Relaxed structures from a DFT study of these cases:
- Ir (Fm-3m)
- pseudomorphic Ir on Pt(111)

They can include metastable forms and reference structures, such as a clean host or a free molecule. Learned potentials proposed many of the starting structures, and made any amorphous part.

Whole layers (IrPt8, net moment 0.3 μB), relaxed in r2SCAN+rVV10 with the first 2 atoms held:
9
Lattice="2.7759 0 0 1.3879 2.404 0 0 0 37.9" pbc="T T F"
Pt 1.388 0.801 2
Pt 2.776 1.603 4.266
Pt 0 0 6.522
Pt 1.387 0.801 8.782
Pt 2.775 1.602 11.05
Pt 4.163 2.403 13.324
Pt 1.387 0.801 15.598
Pt 2.775 1.602 17.86
Ir 4.163 2.404 20.035

Whole layers (IrPt8, net moment 1.1 μB), relaxed in r2SCAN+rVV10 with the first 2 atoms held:
9
Lattice="2.7759 0 0 1.3879 2.404 0 0 0 37.9" pbc="T T F"
Pt 1.388 0.801 2
Pt 2.776 1.603 4.266
Pt 0 0 6.521
Pt 1.388 0.801 8.781
Pt 2.776 1.603 11.049
Pt 0.001 0 13.32
Pt 1.389 0.801 15.59
Pt 2.777 1.603 17.884
Ir 1.389 0.801 20.093

Whole layers (IrPt8), relaxed in PBEsol with the first 2 atoms held:
9
Lattice="2.7707 0 0 1.3854 2.3995 0 0 0 37.8295" pbc="T T F"
Pt 1.385 0.8 1.996
Pt 2.771 1.6 4.259
Pt 0 0 6.509
Pt 1.385 0.8 8.764
Pt 2.771 1.599 11.028
Pt 1.385 2.399 13.296
Pt 1.385 0.799 15.563
Pt 2.771 1.599 17.816
Ir 1.385 2.399 19.979

Whole layers (IrPt8), relaxed in rev-vdW-DF2 with the first 2 atoms held:
9
Lattice="2.7964 0 0 1.3982 2.4218 0 0 0 38.1801" pbc="T T F"
Pt 1.398 0.807 2.015
Pt 2.796 1.615 4.298
Pt 0 0 6.571
Pt 1.398 0.807 8.849
Pt 2.797 1.615 11.134
Pt 0 0 13.423
Pt 1.398 0.807 15.71
Pt 2.796 1.615 17.981
Ir 0 0 20.163

Whole layers (IrPt8), relaxed in RPBE with the first 2 atoms held:
9
Lattice="2.8235 0 0 1.4117 2.4452 0 0 0 38.5496" pbc="T T F"
Pt 1.412 0.815 2.034
Pt 2.823 1.63 4.34
Pt 0 0 6.632
Pt 1.412 0.815 8.931
Pt 2.824 1.63 11.238
Pt 0 0 13.55
Pt 1.412 0.815 15.86
Pt 2.824 1.63 18.153
Ir 0 0 20.348

Whole layers (Ir2Pt8), relaxed in r2SCAN+rVV10 with the first 2 atoms held:
10
Lattice="2.7759 0 0 1.3879 2.404 0 0 0 37.9" pbc="T T F"
Pt 1.388 0.801 2
Pt 2.776 1.603 4.266
Pt 1.388 2.404 6.521
Pt 1.387 0.801 8.78
Pt 2.775 1.602 11.047
Pt 2.775 0 13.318
Pt 1.387 0.801 15.596
Pt 2.775 1.602 17.876
Ir 2.775 0 20.082
Ir 1.387 0.801 22.185

Whole layers (Ir2Pt8, net moment 0.7 μB), relaxed in r2SCAN+rVV10 with the first 2 atoms held:
10
Lattice="2.7759 0 0 1.3879 2.404 0 0 0 37.9" pbc="T T F"
Pt 1.388 0.801 2
Pt 2.776 1.603 4.266
Pt 0 0 6.521
Pt 1.388 0.801 8.78
Pt 2.776 1.603 11.048
Pt 2.775 0 13.321
Pt 1.388 0.801 15.601
Pt 2.776 1.603 17.876
Ir 2.776 0 20.096
Ir 2.775 1.603 22.21

Whole layers (Ir2Pt8), relaxed in PBEsol with the first 2 atoms held:
10
Lattice="2.7707 0 0 1.3854 2.3995 0 0 0 37.8295" pbc="T T F"
Pt 1.385 0.8 1.996
Pt 2.771 1.6 4.259
Pt 0 0 6.508
Pt 1.385 0.8 8.762
Pt 2.77 1.599 11.025
Pt 2.77 0 13.291
Pt 1.385 0.8 15.563
Pt 2.77 1.599 17.839
Ir 2.77 0 20.045
Ir 1.385 0.8 22.147

Whole layers (Ir2Pt8), relaxed in rev-vdW-DF2 with the first 2 atoms held:
10
Lattice="2.7964 0 0 1.3982 2.4218 0 0 0 38.1801" pbc="T T F"
Pt 1.398 0.807 2.015
Pt 2.796 1.615 4.298
Pt 0 0 6.568
Pt 1.398 0.808 8.843
Pt 2.796 1.615 11.127
Pt 2.796 0.001 13.414
Pt 1.398 0.808 15.708
Pt 2.796 1.615 18.004
Ir 2.796 0.001 20.226
Ir 1.397 0.808 22.342

Whole layers (Ir2Pt8), relaxed in RPBE with the first 2 atoms held:
10
Lattice="2.8235 0 0 1.4117 2.4452 0 0 0 38.5496" pbc="T T F"
Pt 1.412 0.815 2.034
Pt 2.823 1.63 4.34
Pt 0 0 6.631
Pt 1.411 0.815 8.928
Pt 2.823 1.631 11.233
Pt 2.823 0.001 13.543
Pt 1.411 0.816 15.859
Pt 2.822 1.631 18.179
Ir 2.822 0.001 20.414
Ir 1.411 0.816 22.54

Whole layers (Ir3Pt8), relaxed in r2SCAN+rVV10 with the first 2 atoms held:
11
Lattice="2.7759 0 0 1.3879 2.404 0 0 0 37.9" pbc="T T F"
Pt 1.388 0.801 2
Pt 2.776 1.603 4.266
Pt 0.001 0 6.522
Pt 1.389 0.802 8.781
Pt 2.777 1.603 11.048
Pt 0.001 0 13.32
Pt 1.388 0.801 15.6
Pt 2.775 1.602 17.885
Ir 4.162 2.403 20.121
Ir 1.386 0.8 22.253
Ir 2.774 1.601 24.391

Whole layers (Ir3Pt8), relaxed in r2SCAN+rVV10 with the first 2 atoms held:
11
Lattice="2.7759 0 0 1.3879 2.404 0 0 0 37.9" pbc="T T F"
Pt 1.388 0.801 2
Pt 2.776 1.603 4.266
Pt 1.388 2.403 6.521
Pt 1.388 0.801 8.78
Pt 2.776 1.602 11.046
Pt 1.388 2.403 13.318
Pt 1.388 0.8 15.597
Pt 2.776 1.601 17.883
Ir 1.388 2.402 20.112
Ir 1.388 0.799 22.247
Ir 1.388 2.402 24.393

Whole layers (Ir3Pt8), relaxed in PBEsol with the first 2 atoms held:
11
Lattice="2.7707 0 0 1.3854 2.3995 0 0 0 37.8295" pbc="T T F"
Pt 1.385 0.8 1.996
Pt 2.771 1.6 4.259
Pt 4.155 2.399 6.508
Pt 1.384 0.799 8.762
Pt 2.769 1.598 11.024
Pt 4.153 2.398 13.29
Pt 1.382 0.798 15.563
Pt 2.766 1.597 17.843
Ir 4.151 2.397 20.075
Ir 1.38 0.797 22.208
Ir 2.765 1.596 24.343

Whole layers (Ir3Pt8), relaxed in rev-vdW-DF2 with the first 2 atoms held:
11
Lattice="2.7964 0 0 1.3982 2.4218 0 0 0 38.1801" pbc="T T F"
Pt 1.398 0.807 2.015
Pt 2.796 1.615 4.298
Pt 4.192 2.421 6.569
Pt 1.394 0.805 8.845
Pt 2.79 1.611 11.129
Pt 4.187 2.418 13.416
Pt 1.389 0.802 15.712
Pt 2.786 1.609 18.014
Ir 4.183 2.415 20.263
Ir 1.386 0.801 22.408
Ir 2.784 1.608 24.559

Whole layers (Ir3Pt8), relaxed in RPBE with the first 2 atoms held:
11
Lattice="2.8235 0 0 1.4117 2.4452 0 0 0 38.5496" pbc="T T F"
Pt 1.412 0.815 2.034
Pt 2.823 1.63 4.34
Pt 4.234 2.444 6.631
Pt 1.409 0.814 8.928
Pt 2.819 1.628 11.234
Pt 4.23 2.443 13.544
Pt 1.406 0.812 15.863
Pt 2.817 1.627 18.188
Ir 4.229 2.442 20.456
Ir 1.405 0.812 22.61
Ir 2.817 1.627 24.772

Whole layers (IrPt8), relaxed in r2SCAN+rVV10 with the first 2 atoms held:
9
Lattice="2.7759 0 0 1.3879 2.404 0 0 0 37.9" pbc="T T F"
Pt 1.388 0.801 2
Pt 2.776 1.603 4.266
Pt 4.16 2.402 6.521
Pt 1.381 0.797 8.781
Pt 2.767 1.597 11.052
Pt 4.154 2.398 13.329
Pt 1.377 0.795 15.595
Ir 2.765 1.596 17.76
Pt 4.153 2.397 19.976

Whole layers (IrPt8), relaxed in r2SCAN+rVV10 with the first 2 atoms held:
9
Lattice="2.7759 0 0 1.3879 2.404 0 0 0 37.9" pbc="T T F"
Pt 1.388 0.801 2
Pt 2.776 1.603 4.266
Pt 1.39 2.404 6.521
Pt 1.393 0.801 8.78
Pt 2.783 1.602 11.051
Pt 1.396 2.402 13.33
Pt 1.395 0.799 15.589
Ir 2.783 1.6 17.762
Pt 1.395 0.798 19.994

Whole layers (IrPt8), relaxed in PBEsol with the first 2 atoms held:
9
Lattice="2.7707 0 0 1.3854 2.3995 0 0 0 37.8295" pbc="T T F"
Pt 1.385 0.8 1.996
Pt 2.771 1.6 4.259
Pt 4.155 2.399 6.509
Pt 1.383 0.798 8.765
Pt 2.767 1.597 11.032
Pt 4.151 2.397 13.305
Pt 1.38 0.797 15.568
Ir 2.765 1.596 17.736
Pt 4.15 2.396 19.945

Whole layers (IrPt8), relaxed in rev-vdW-DF2 with the first 2 atoms held:
9
Lattice="2.7964 0 0 1.3982 2.4218 0 0 0 38.1801" pbc="T T F"
Pt 1.398 0.807 2.015
Pt 2.796 1.615 4.298
Pt 4.193 2.421 6.569
Pt 1.395 0.805 8.845
Pt 2.791 1.611 11.132
Pt 4.188 2.418 13.425
Pt 1.391 0.803 15.708
Ir 2.789 1.61 17.89
Pt 4.187 2.417 20.118

Whole layers (IrPt8), relaxed in RPBE with the first 2 atoms held:
9
Lattice="2.8235 0 0 1.4117 2.4452 0 0 0 38.5496" pbc="T T F"
Pt 1.412 0.815 2.034
Pt 2.823 1.63 4.34
Pt 0 0 6.632
Pt 1.411 0.815 8.931
Pt 2.822 1.629 11.241
Pt 4.234 2.444 13.558
Pt 1.41 0.814 15.865
Ir 2.822 1.629 18.058
Pt 4.234 2.444 20.304
